Relaxed surfaces of La2Sc2O5 (Imma)

Miller indices refer to the conventional cell with roughly a = 5.7 Å, b = 16.2 Å, c = 5.8 Å. A slab's termination, or an adsorbate's site, needn't be the most stable one. Unless it was free, the lattice is the bulk crystal's, which may come from another functional.

A (211) slab (20 La, 50 O and 20 Sc atoms), relaxed in r2SCAN+rVV10 with the first 32 atoms held:
90
Lattice="8.972 0 0 3.5405 11.5523 0 0 0 28.5633" pbc="T T F"
O 3.755 4.008 12.196
Sc 5.387 5.3 12.279
O 9.873 5.3 12.279
O 7.157 11.076 12.279
O 7.02 6.592 12.362
La 0.978 0.343 12.62
O 6.757 1 12.827
O 4.041 6.776 12.827
Sc 8.936 7.08 12.855
O 10.585 8.269 12.984
La 4.485 1.991 13.233
Sc 3.584 8.671 13.531
La 8.115 3.798 13.828
O 5.555 9.072 14.077
O 5.843 4.789 14.234
Sc 7.204 10.261 14.206
O 12.099 10.565 14.234
La 2.649 5.446 14.441
O 9.12 10.749 14.699
O 2.726 0.489 14.782
Sc 7.212 0.489 14.782
O 8.982 6.265 14.782
O 8.845 1.781 14.865
La 6.344 7.084 15.124
O 5.866 1.965 15.331
O 3.15 7.741 15.331
Sc 1.789 2.269 15.359
O 3.438 3.457 15.488
La 9.85 8.732 15.736
Sc 5.409 3.859 16.034
La 4.508 10.538 16.332
O 7.38 4.261 16.58
O 5.064 5.044 7.697
Sc 5.437 6.723 8.533
La 9.521 1.796 9.082
O 7.306 7.199 9.121
Sc 8.901 8.468 9.219
O 7.482 3.06 9.293
La 4.666 3.596 9.284
O 4.38 8.218 9.353
O 2.671 2.283 9.849
Sc 3.537 10.051 9.788
O 10.708 9.007 9.926
O 7.98 10.015 9.986
O 5.168 11.312 10.079
O 7.928 0.193 10.295
Sc 3.543 0.326 10.345
La 8.028 5.168 10.253
O 5.128 5.722 10.272
O 5.126 1.519 10.736
La 2.717 7.022 10.802
Sc 7.096 1.921 11.001
La 6.283 8.67 11.282
O 9.192 2.363 11.506
Sc 1.908 3.529 11.544
O 3.974 9.548 11.716
O 6.754 3.806 11.842
La 9.765 10.323 11.859
O 4.978 5.818 16.644
Sc 9.018 5.438 16.688
O 11.161 11.503 16.714
La 4.517 0.646 16.962
O 1.798 1.283 17.24
O 1.943 5.946 17.246
Sc 3.613 7.194 17.271
O 8.065 7.234 17.326
O 5.226 8.56 17.499
La 8.209 2.192 17.602
O 11.271 8.705 17.784
Sc 7.158 8.99 17.99
O 5.014 3.336 18.05
O 8.806 10.195 18.068
La 2.576 3.899 18.401
Sc 10.845 10.574 18.554
La 6.266 5.576 18.723
O 3.877 10.926 18.8
O 6.567 0.884 19.097
Sc 1.895 0.645 19.205
O 3.81 1.239 19.272
O 4.05 6.755 19.257
La 10.025 7.203 19.385
O 0.834 2.42 19.519
O 6.312 10.252 19.688
Sc 5.508 2.332 19.796
La 4.39 8.91 19.916
O 6.965 3.726 19.993
O 1.569 5.121 20.183
O 10.505 9.468 20.302
Sc 8.943 3.987 20.381
La 8.425 10.587 20.53

A (111) slab (24 La, 60 O and 24 Sc atoms), relaxed in r2SCAN+rVV10 with the first 41 atoms held:
108
Lattice="8.0445 0 0 3.9738 16.5363 0 0 0 27.3518" pbc="T T F"
O 3.95 1.95 11.729
O 9.959 10.218 11.729
O 7.571 11.781 11.721
Sc 3.925 9.735 11.85
Sc 7.948 9.735 11.85
O 7.972 0.985 11.971
O 8.324 7.69 11.979
O 5.936 9.253 11.971
La 9.97 16.008 12.314
La 5.877 16.025 12.383
Sc 8.028 5.827 12.749
O 3.549 7.871 12.702
O 5.936 5.846 12.826
O 3.901 14.114 12.826
O 8.324 3.821 12.95
Sc 3.845 5.865 12.902
La 5.877 12.22 13.337
La 9.97 12.203 13.268
O 5.936 2.439 13.68
O 3.549 4.002 13.672
O 3.901 10.707 13.68
Sc 3.925 1.956 13.801
Sc 7.948 1.956 13.801
O 1.914 1.474 13.922
O 7.923 9.742 13.922
O 8.276 16.447 13.93
La 5.948 8.229 14.265
La 9.899 8.246 14.333
O 7.571 0.092 14.652
Sc 7.979 14.584 14.699
O 7.923 6.335 14.776
O 5.888 14.603 14.776
O 8.276 12.578 14.9
Sc 3.797 14.622 14.853
La 5.948 4.424 15.219
La 1.854 4.441 15.287
O 7.923 2.928 15.631
O 5.888 11.196 15.631
O 3.5 12.759 15.622
Sc 3.877 10.714 15.752
Sc 7.899 10.714 15.752
O 6.055 9.116 7.916
Sc 4.006 8.77 7.987
O 9.958 8.879 7.996
Sc 7.969 8.626 8.11
O 8.01 16.329 8.127
O 3.948 10.788 8.182
O 4.336 6.767 8.463
La 9.718 15.046 8.738
La 6.106 15.188 8.667
Sc 3.891 4.888 8.916
O 7.796 13.369 8.906
O 7.858 6.901 9.03
Sc 8.002 4.858 9.062
La 5.931 11.266 9.228
O 1.917 4.925 9.258
O 4.432 3.051 9.35
La 10.162 11.062 9.407
Sc 4.006 1.106 9.749
O 7.981 9.826 9.696
O 1.941 0.954 9.885
O 4.03 15.446 9.908
O 5.987 0.559 10.029
Sc 7.969 1.033 9.981
O 7.83 3.069 9.959
O 3.86 8.827 10.031
La 2.018 7.218 10.355
La 5.831 7.284 10.394
Sc 3.992 13.638 10.837
O 9.959 13.567 10.832
O 7.796 15.658 10.844
O 3.969 5.394 10.908
O 4.294 11.628 10.979
Sc 7.853 13.613 10.959
La 1.996 3.397 11.308
La 5.853 3.43 11.37
O 3.993 2.052 15.855
O 4.317 8.69 15.861
O 9.925 10.158 15.861
La 1.969 0.497 16.25
La 5.888 0.488 16.32
O 7.392 8.83 16.515
Sc 3.949 6.807 16.633
O 3.902 4.82 16.669
O 1.849 7.047 16.703
Sc 7.814 6.869 16.765
O 7.801 15.07 16.751
La 5.828 13.097 17.241
La 9.92 13.159 17.326
O 1.879 3.323 17.595
O 7.878 5.045 17.604
O 8.018 11.624 17.626
O 8.014 0.843 17.654
Sc 7.949 2.876 17.669
O 5.935 3.16 17.724
Sc 3.888 2.926 17.8
O 3.83 10.617 17.852
La 10.031 9.233 18.045
La 5.658 9.152 18.083
O 3.557 0.952 18.199
O 3.941 13.564 18.436
O 9.896 15.454 18.445
O 3.781 7.693 18.555
Sc 3.862 15.521 18.61
Sc 7.913 15.709 18.654
La 2.009 5.385 18.881
La 5.943 5.199 19.061
O 3.886 4.305 19.413
